Relaxed structures from a DFT study of a free-standing (001) film of 6 cation layers cut from monoclinic (P21/c) HfO2; at +1.5% biaxial strain, bare

They can include metastable forms, forms that only their symmetry keeps from distorting, and reference structures, such as a clean host or a free molecule. Many lattices were held, and may come from another functional. Learned potentials proposed many of the starting structures, and made any amorphous part.

A bulk crystal (HfO2), relaxed in r2SCAN+rVV10 with the lattice of the film's plane held:
{"group": "P2_1/c", "cell": {"a": 5.163, "b": 5.261, "c": 5.187, "beta": 99.83}, "sites": [["Hf", "4e", 0.2758, 0.0418, 0.2075], ["O", "4e", 0.0742, 0.1542, 0.8317], ["O", "4e", 0.4499, 0.7415, 0.9822]]}

A film (12 Hf and 24 O atoms), relaxed in r2SCAN+rVV10:
36
Lattice="5.1631 0 0 0 5.2606 0 0 0 29" pbc="T T F"
O 4.047 1.564 7.006
O 1.211 4.274 7.382
Hf 2.809 0.291 7.904
Hf 0.031 2.852 8.139
O 1.557 1.627 8.599
O 3.596 3.96 9.024
O 3.906 1.222 9.551
O 0.716 3.525 10.09
Hf 2.418 2.39 10.435
Hf 4.696 5.013 10.807
O 1.212 0.904 11.145
O 3.104 3.922 11.735
O 3.532 1.369 12.078
O 0.255 4.371 12.709
Hf 1.976 0.236 13.005
Hf 4.227 2.86 13.414
O 0.782 1.746 13.705
O 2.653 3.981 14.351
O 3.099 1.278 14.649
O 4.97 3.514 15.295
Hf 1.524 2.4 15.586
Hf 3.775 5.024 15.995
O 0.333 0.889 16.291
O 2.219 3.891 16.922
O 2.648 1.338 17.265
O 4.539 4.356 17.855
Hf 1.055 0.247 18.192
Hf 3.333 2.87 18.565
O 5.035 1.735 18.91
O 1.846 4.038 19.449
O 2.155 1.299 19.976
O 4.194 3.632 20.401
Hf 0.557 2.408 20.861
Hf 2.942 4.969 21.096
O 4.539 0.986 21.618
O 1.704 3.696 21.994
